Relaxed point defects in Sc2O2S (P63/mmc)

Each is one defect in a periodic cell, named by the atoms that it adds and removes. Nearby atoms may have rearranged, and its site needn't be the most stable one. Unless it was free, the lattice is the bulk crystal's, which may come from another functional.

One interstitial S atom (O36S19Sc36, charge -2), loosely relaxed in r2SCAN:
91
Lattice="10.584 0 0 5.292 9.166 0 0 0 12.5425" pbc="T T T"
O 5.291 1.002 0.822
O 3.511 4.083 0.822
O 7.07 4.084 0.821
O 1.985 1.141 0.905
O 8.601 1.149 0.901
O 10.582 4.137 0.866
O 5.277 6.877 0.903
O 8.872 7.1 0.866
O 12.294 7.099 0.865
Sc 10.585 2.04 1.315
Sc 7.055 8.148 1.316
Sc 14.11 8.149 1.315
Sc 3.606 2.083 1.364
Sc 6.977 2.084 1.362
Sc 5.29 5.003 1.363
Sc 8.822 5.096 1.361
Sc 12.343 5.096 1.361
Sc 10.583 8.144 1.361
S 10.581 0.001 3.18
S 5.291 3.055 3.19
S 8.82 3.067 3.171
S 12.344 3.066 3.171
S 7.064 6.109 3.169
S 10.582 6.112 3.189
S 14.097 6.107 3.173
S 8.827 9.158 3.172
S 12.338 9.158 3.17
Sc 3.522 2.034 4.936
Sc 7.062 2.034 4.936
Sc 10.583 2.038 4.927
Sc 5.291 5.1 4.935
Sc 8.82 5.093 4.931
Sc 12.347 5.094 4.932
Sc 7.055 8.149 4.927
Sc 10.583 8.148 4.932
Sc 14.111 8.149 4.927
O 1.761 1.018 5.458
O 5.291 1.021 5.46
O 8.82 1.018 5.459
O 3.529 4.072 5.459
O 7.052 4.074 5.458
O 10.583 4.07 5.466
O 5.291 7.131 5.459
O 8.814 7.13 5.466
O 12.349 7.131 5.467
O 3.523 2.035 7.075
O 7.059 2.036 7.075
O 10.583 2.037 7.083
O 5.291 5.097 7.075
O 8.821 5.093 7.083
O 12.345 5.094 7.082
O 7.055 8.148 7.082
O 10.582 8.145 7.082
O 14.112 8.148 7.083
Sc 1.762 1.017 7.613
Sc 5.29 1.019 7.608
Sc 8.819 1.018 7.614
Sc 3.526 4.073 7.608
Sc 7.054 4.073 7.609
Sc 10.582 4.067 7.605
Sc 5.29 7.13 7.613
Sc 8.812 7.132 7.605
Sc 12.352 7.132 7.605
S 0 0 9.359
S 3.535 0.008 9.374
S 7.044 0.01 9.37
S 1.775 3.06 9.37
S 5.291 3.056 9.354
S 8.808 3.06 9.373
S 3.53 6.1 9.373
S 7.053 6.099 9.37
S 10.583 6.111 9.352
Sc 1.765 1.02 11.225
Sc 5.29 1.022 11.184
Sc 8.814 1.019 11.224
Sc 3.529 4.071 11.185
Sc 7.051 4.072 11.184
Sc 10.583 4.166 11.183
Sc 5.289 7.125 11.224
Sc 8.897 7.081 11.183
Sc 12.266 7.084 11.181
O 10.592 2.294 11.646
O 7.273 8.012 11.645
O 13.883 8.028 11.641
O 3.578 2.067 11.68
O 7.001 2.068 11.679
O 5.291 5.032 11.679
O 8.803 5.082 11.723
O 12.363 5.084 11.722
O 10.582 8.166 11.723
S -0.001 0 12.534

One interstitial Sc atom (O36S18Sc37, charge +3), relaxed in r2SCAN:
91
Lattice="10.584 0 0 5.292 9.166 0 0 0 12.5425" pbc="T T T"
O 5.329 1.026 0.782
O 8.812 1.026 0.782
O 3.551 4.105 0.783
O 7.07 4.084 0.827
O 10.591 4.107 0.783
O 5.293 7.121 0.783
O 8.851 7.12 0.783
O 12.364 7.141 0.769
O 1.773 1.024 1.067
Sc 3.679 2.126 1.216
Sc 10.459 2.13 1.209
Sc 7.074 7.995 1.21
Sc 7.07 2.048 1.334
Sc 5.307 5.101 1.334
Sc 8.833 5.101 1.334
Sc 12.363 5.15 1.276
Sc 10.64 8.135 1.276
Sc 14.088 8.136 1.273
S 7.07 0.002 3.134
Sc 1.771 1.018 3.138
S 5.298 3.06 3.134
S 8.845 3.058 3.135
S 12.372 3.306 3.134
S 3.535 6.124 3.135
S 7.069 6.133 3.135
S 10.608 6.124 3.134
S 9.052 9.067 3.134
S 15.672 9.053 3.136
Sc 7.069 2.047 4.936
Sc 5.306 5.1 4.935
Sc 8.833 5.1 4.935
Sc 12.363 5.149 4.994
Sc 10.64 8.135 4.994
Sc 14.088 8.135 4.997
Sc 3.681 2.127 5.052
Sc 10.455 2.131 5.061
Sc 7.073 7.991 5.06
O 1.773 1.024 5.207
O 7.071 4.083 5.442
O 5.329 1.025 5.487
O 8.81 1.025 5.488
O 3.551 4.105 5.486
O 10.59 4.107 5.487
O 5.293 7.119 5.487
O 8.852 7.119 5.486
O 12.364 7.14 5.5
O 3.512 2.03 7.096
O 10.626 2.032 7.1
O 7.07 2.052 7.106
O 5.311 5.099 7.105
O 8.83 5.1 7.106
O 12.363 5.107 7.122
O 7.071 8.189 7.098
O 10.603 8.156 7.123
O 14.124 8.156 7.124
Sc 5.322 1.025 7.65
Sc 3.547 4.099 7.649
Sc 7.069 4.082 7.622
Sc 1.777 1.027 7.674
Sc 8.815 1.024 7.651
Sc 10.593 4.101 7.651
Sc 5.293 7.125 7.651
Sc 8.847 7.125 7.651
Sc 12.362 7.139 7.66
S 0.021 0.013 9.406
S 3.54 0.013 9.406
S 7.071 0.016 9.406
S 1.78 3.062 9.405
S 5.3 3.062 9.407
S 8.844 3.063 9.406
S 3.548 6.119 9.406
S 7.073 6.13 9.406
S 10.599 6.121 9.406
Sc 1.777 1.027 11.136
Sc 5.322 1.024 11.163
Sc 8.816 1.024 11.161
Sc 3.547 4.098 11.163
Sc 7.069 4.082 11.19
Sc 10.594 4.1 11.162
Sc 5.294 7.124 11.161
Sc 8.847 7.125 11.162
Sc 12.363 7.139 11.152
O 3.511 2.029 11.715
O 10.628 2.031 11.712
O 7.071 2.052 11.707
O 5.311 5.1 11.707
O 8.831 5.099 11.707
O 12.364 5.106 11.689
O 7.072 8.189 11.714
O 10.603 8.156 11.689
O 14.125 8.156 11.687

One S vacancy (O76S37Sc76, charge +2), relaxed in r2SCAN:
189
Lattice="-3.528 -6.1107 12.5425 -12.348 -9.166 0 1.764 -15.2767 0" pbc="T T T"
O -7.08 -20.387 0.83
O -10.584 -20.317 0.789
O -8.827 -17.296 0.822
O -5.303 -17.325 0.821
O -1.809 -17.34 0.788
O -7.04 -14.261 0.822
O -3.502 -14.268 0.829
O -10.587 -14.225 0.829
O -8.778 -11.224 0.788
O -5.274 -11.205 0.822
O -1.742 -11.219 0.83
O -7.08 -8.157 0.829
O -3.526 -8.145 0.826
O -0.005 -8.127 0.822
O -5.307 -5.104 0.823
O -1.761 -5.061 0.829
O 0.097 -14.315 0.876
O -12.349 -11.09 0.875
O -10.68 -8.2 0.874
Sc -10.584 -22.3 1.24
Sc -0.093 -16.349 1.24
Sc -10.495 -10.234 1.239
Sc -5.307 -19.364 1.344
Sc -8.818 -19.32 1.338
Sc -10.592 -16.272 1.343
Sc -7.057 -16.295 1.343
Sc -3.555 -16.305 1.337
Sc -8.796 -13.253 1.336
Sc -5.273 -13.241 1.343
Sc -7.028 -10.193 1.336
Sc -3.511 -10.186 1.343
Sc -0.007 -10.151 1.337
Sc -5.303 -7.141 1.342
Sc -1.769 -7.11 1.341
Sc -3.553 -4.093 1.337
Sc -1.74 -13.253 1.354
Sc -8.842 -7.144 1.355
Sc -0.001 -4.044 1.355
S -8.876 -21.439 3.136
S -10.587 -18.325 3.136
S -7.066 -18.34 3.136
S -3.532 -18.338 3.136
S -8.822 -15.262 3.136
S -5.279 -15.28 3.136
S -1.691 -15.299 3.136
S -12.351 -15.244 3.135
S 0.056 -12.272 3.135
S -7.049 -12.221 3.135
S -3.499 -12.234 3.136
S -10.602 -12.145 3.136
S -8.893 -9.188 3.135
S -5.295 -9.172 3.135
S -1.756 -9.165 3.136
S -7.082 -6.129 3.136
S -3.532 -6.104 3.135
S -1.748 -2.981 3.136
Sc -7.081 -22.423 4.916
Sc -5.307 -19.365 4.93
Sc -12.353 -19.32 4.934
Sc -8.816 -19.321 4.937
Sc -10.589 -16.277 4.929
Sc -7.054 -16.294 4.932
Sc -3.555 -16.306 4.936
Sc -8.797 -13.259 4.936
Sc -1.74 -13.251 4.918
Sc -12.348 -13.211 4.916
Sc -5.273 -13.244 4.93
Sc -7.026 -10.198 4.935
Sc -3.511 -10.19 4.928
Sc -5.305 -7.144 4.926
Sc -1.77 -7.113 4.927
Sc -3.554 -4.096 4.932
Sc -10.584 -22.301 5.03
Sc -0.093 -16.348 5.03
Sc -10.493 -10.24 5.032
O -12.253 -23.479 5.395
O -8.917 -23.483 5.395
O -7.079 -20.389 5.442
O -3.543 -20.384 5.449
O -12.354 -17.293 5.448
O -3.5 -14.268 5.443
O -10.589 -14.23 5.442
O -5.273 -11.208 5.45
O -1.74 -11.218 5.442
O -12.35 -11.091 5.397
O -7.081 -8.161 5.441
O -3.528 -8.149 5.445
O -1.761 -5.064 5.441
O -10.584 -20.318 5.483
O -8.823 -17.297 5.451
O -5.301 -17.325 5.452
O -1.808 -17.343 5.483
O -7.039 -14.261 5.453
O -8.775 -11.229 5.484
O -12.385 -25.479 7.12
O -10.583 -22.367 7.118
O -7.102 -22.438 7.063
O -5.308 -19.363 7.086
O -1.779 -19.371 7.097
O -12.353 -19.328 7.096
O -8.809 -19.332 7.099
O -10.587 -16.278 7.086
O -7.054 -16.296 7.094
O -3.544 -16.295 7.098
O -8.811 -13.256 7.099
O -1.719 -13.263 7.066
O -12.35 -13.185 7.063
O -5.272 -13.245 7.088
O -10.551 -10.208 7.121
O -7.037 -10.19 7.097
O -3.508 -10.189 7.084
O -5.304 -7.145 7.085
O -1.774 -7.109 7.085
Sc -10.586 -26.464 7.632
Sc -12.335 -23.426 7.632
Sc -8.835 -23.433 7.631
Sc -7.068 -20.379 7.609
Sc -3.547 -20.385 7.607
Sc -12.355 -17.293 7.606
Sc -8.818 -17.296 7.617
Sc -5.303 -17.32 7.618
Sc -1.803 -17.337 7.648
Sc -7.041 -14.265 7.622
Sc -3.517 -14.261 7.61
Sc -14.111 -14.243 7.6
Sc -10.585 -14.246 7.608
Sc -5.272 -11.207 7.615
Sc -1.749 -11.206 7.609
Sc -7.067 -8.158 7.602
Sc -3.528 -8.152 7.601
Sc -10.582 -20.325 7.654
Sc -8.781 -11.231 7.655
S -12.349 -27.498 9.406
S -10.588 -24.444 9.396
S -12.348 -21.382 9.407
S -8.817 -21.389 9.407
S -5.305 -21.397 9.394
S -14.112 -18.327 9.403
S -10.573 -18.322 9.407
S -7.044 -18.34 9.421
S -3.539 -18.34 9.408
S -12.35 -15.261 9.394
S -8.818 -15.275 9.411
S -5.287 -15.273 9.412
S -1.766 -15.261 9.408
S -10.597 -12.23 9.42
S -7.047 -12.227 9.412
S -3.516 -12.211 9.408
S -8.831 -9.176 9.406
S -5.29 -9.168 9.403
S -3.533 -6.111 9.414
Sc -10.596 -26.491 11.212
Sc -14.114 -26.431 11.166
Sc -12.354 -23.404 11.205
Sc -8.829 -23.431 11.205
Sc -5.332 -23.448 11.158
Sc -10.57 -20.373 11.205
Sc -7.046 -20.372 11.205
Sc -3.518 -20.378 11.181
Sc -14.112 -20.349 11.205
Sc -12.312 -17.331 11.159
Sc -8.797 -17.313 11.202
Sc -5.282 -17.317 11.207
Sc -14.126 -14.263 11.179
Sc -10.592 -14.266 11.205
Sc -7.053 -14.258 11.207
Sc -3.535 -14.236 11.201
Sc -8.834 -11.219 11.207
Sc -5.291 -11.186 11.206
Sc -3.529 -8.133 11.177
O -8.839 -25.472 11.727
O -12.339 -25.441 11.716
O -14.115 -22.382 11.73
O -10.584 -22.407 11.722
O -7.075 -22.407 11.717
O -3.565 -22.425 11.692
O -12.335 -19.36 11.716
O -8.804 -19.355 11.729
O -5.245 -19.379 11.749
O -1.767 -19.31 11.692
O -14.08 -16.31 11.691
O -10.566 -16.296 11.716
O -7.036 -16.296 11.732
O -3.535 -16.274 11.718
O -8.831 -13.253 11.73
O -5.296 -13.216 11.729
O -7.07 -10.202 11.717
O -3.528 -10.13 11.749
O -12.394 -13.268 11.75

One Sc vacancy (O76S38Sc75, charge -3), relaxed in r2SCAN:
189
Lattice="-3.528 -6.1107 12.5425 -12.348 -9.166 0 1.764 -15.2767 0" pbc="T T T"
O -7.028 -20.353 0.818
O -10.584 -20.106 0.759
O -8.809 -17.307 0.816
O -5.28 -17.304 0.815
O -1.765 -17.322 0.819
O -0.227 -14.388 0.761
O -10.58 -14.275 0.817
O -7.055 -14.259 0.813
O -3.54 -14.253 0.817
O -12.347 -11.235 0.82
O -8.818 -11.217 0.818
O -5.306 -11.199 0.816
O -1.793 -11.188 0.817
O -10.358 -8.279 0.762
O -7.048 -8.145 0.818
O -3.535 -8.143 0.816
O -0.007 -8.143 0.817
O -5.285 -5.089 0.816
O -1.764 -5.1 0.817
Sc -8.837 -19.379 1.337
Sc -5.293 -19.347 1.34
Sc -10.582 -16.322 1.336
Sc -7.052 -16.3 1.338
Sc -3.508 -16.282 1.338
Sc 0.018 -16.264 1.341
Sc -8.824 -13.243 1.339
Sc -5.29 -13.236 1.339
Sc -1.732 -13.241 1.339
Sc -10.6 -10.156 1.341
Sc -7.077 -10.175 1.338
Sc -3.531 -10.186 1.34
Sc 0.017 -10.216 1.338
Sc -8.855 -7.13 1.34
Sc -5.3 -7.124 1.342
Sc -1.764 -7.138 1.342
Sc -3.522 -4.068 1.345
Sc 0.004 -4.076 1.343
S -7.035 -18.316 3.142
S -3.521 -18.328 3.136
S -12.348 -15.286 3.136
S -8.814 -15.281 3.133
S -5.29 -15.272 3.134
S -10.58 -12.249 3.143
S -7.06 -12.224 3.133
S -3.552 -12.211 3.142
S -5.299 -9.161 3.135
S -1.783 -9.152 3.143
S -7.035 -6.101 3.144
S -3.528 -6.11 3.136
S -1.767 -3.079 3.145
S -10.584 -24.479 3.169
S -8.79 -21.371 3.166
S -10.582 -18.311 3.162
S -1.783 -15.286 3.164
S -0.031 -12.203 3.166
S -8.802 -9.18 3.164
Sc -10.586 -22.407 4.804
Sc -7.078 -22.384 4.906
Sc -12.356 -19.378 4.905
Sc -8.81 -19.378 4.904
Sc -5.277 -19.341 4.936
Sc -10.58 -16.318 4.928
Sc -7.048 -16.3 4.927
Sc -3.507 -16.283 4.934
Sc 0.026 -16.289 4.912
Sc -12.348 -13.26 4.936
Sc -8.825 -13.246 4.926
Sc -5.291 -13.233 4.926
Sc -1.747 -13.218 4.905
Sc -10.615 -10.183 4.907
Sc -7.078 -10.176 4.929
Sc -3.544 -10.176 4.931
Sc -5.303 -7.119 4.935
Sc -1.765 -7.139 4.935
Sc -3.517 -4.07 4.942
O -12.357 -23.424 5.444
O -8.815 -23.43 5.443
O -10.583 -20.361 5.442
O -7.054 -14.259 5.448
O -3.517 -20.362 5.462
O -7.023 -20.349 5.47
O -12.352 -17.317 5.454
O -8.805 -17.316 5.452
O -5.277 -17.303 5.456
O -1.758 -17.319 5.46
O -10.577 -14.279 5.454
O -3.534 -14.243 5.453
O -12.35 -11.248 5.472
O -8.827 -11.218 5.452
O -5.31 -11.196 5.453
O -1.799 -11.18 5.469
O -7.059 -8.141 5.454
O -3.54 -8.139 5.457
O -1.764 -5.108 5.462
O -12.336 -25.453 7.084
O -10.585 -22.403 7.065
O -7.065 -22.397 7.086
O -12.351 -19.362 7.085
O -8.818 -19.36 7.084
O -1.754 -19.351 7.094
O -5.282 -19.34 7.096
O -10.581 -16.314 7.09
O -7.053 -16.294 7.087
O -3.517 -16.277 7.088
O -12.338 -13.269 7.096
O -8.821 -13.248 7.088
O -5.298 -13.232 7.088
O -1.762 -13.229 7.086
O -10.591 -10.185 7.083
O -7.073 -10.181 7.088
O -3.55 -10.179 7.095
O -5.305 -7.126 7.092
O -1.762 -7.145 7.092
Sc -10.59 -26.493 7.613
Sc -12.339 -23.419 7.587
Sc -8.835 -23.419 7.582
Sc -10.584 -20.383 7.582
Sc -7.047 -20.365 7.611
Sc -3.519 -20.359 7.639
Sc -12.349 -17.327 7.608
Sc -8.813 -17.327 7.602
Sc -5.275 -17.309 7.616
Sc -1.751 -17.31 7.628
Sc -14.114 -14.267 7.639
Sc -10.584 -14.275 7.614
Sc -7.056 -14.261 7.606
Sc -3.52 -14.249 7.606
Sc -8.835 -11.203 7.6
Sc -5.305 -11.197 7.608
Sc -1.772 -11.198 7.607
Sc -7.069 -8.137 7.607
Sc -3.537 -8.139 7.619
S -12.329 -27.492 9.377
S -10.567 -24.429 9.389
S -12.345 -21.392 9.405
S -8.82 -21.384 9.405
S -5.293 -21.384 9.407
S -14.112 -18.355 9.392
S -10.588 -18.338 9.404
S -7.074 -18.322 9.39
S -3.539 -18.317 9.379
S -12.347 -15.287 9.408
S -8.825 -15.277 9.401
S -5.307 -15.262 9.389
S -1.761 -15.273 9.403
S -10.566 -12.218 9.389
S -7.061 -12.221 9.402
S -3.532 -12.227 9.403
S -8.818 -9.162 9.4
S -5.301 -9.183 9.393
S -3.529 -6.131 9.38
Sc -10.566 -26.468 11.191
Sc -12.339 -23.445 11.197
Sc -8.807 -23.415 11.192
Sc -5.274 -23.416 11.203
Sc -14.108 -20.388 11.199
Sc -10.584 -20.372 11.192
Sc -7.045 -20.355 11.202
Sc -12.367 -17.312 11.203
Sc -8.836 -17.309 11.198
Sc -5.311 -17.304 11.193
Sc -7.065 -14.255 11.197
Sc -3.53 -14.28 11.202
Sc -10.601 -14.246 11.203
Sc -8.813 -11.195 11.196
Sc -5.29 -11.21 11.199
Sc -3.527 -8.169 11.196
Sc -14.111 -26.513 11.274
Sc -3.497 -20.35 11.278
Sc -14.142 -14.241 11.279
O -1.763 -19.35 11.604
O -12.287 -25.457 11.686
O -8.795 -25.445 11.714
O -14.111 -22.42 11.718
O -10.575 -22.406 11.718
O -7.045 -22.398 11.719
O -12.352 -19.36 11.719
O -8.825 -19.343 11.718
O -5.328 -19.301 11.686
O -14.137 -16.351 11.688
O -10.596 -16.29 11.719
O -7.085 -16.282 11.715
O -3.589 -16.291 11.686
O -12.314 -13.191 11.687
O -8.822 -13.231 11.717
O -5.299 -13.245 11.717
O -7.048 -10.187 11.719
O -3.525 -10.215 11.716
O -5.266 -7.183 11.688
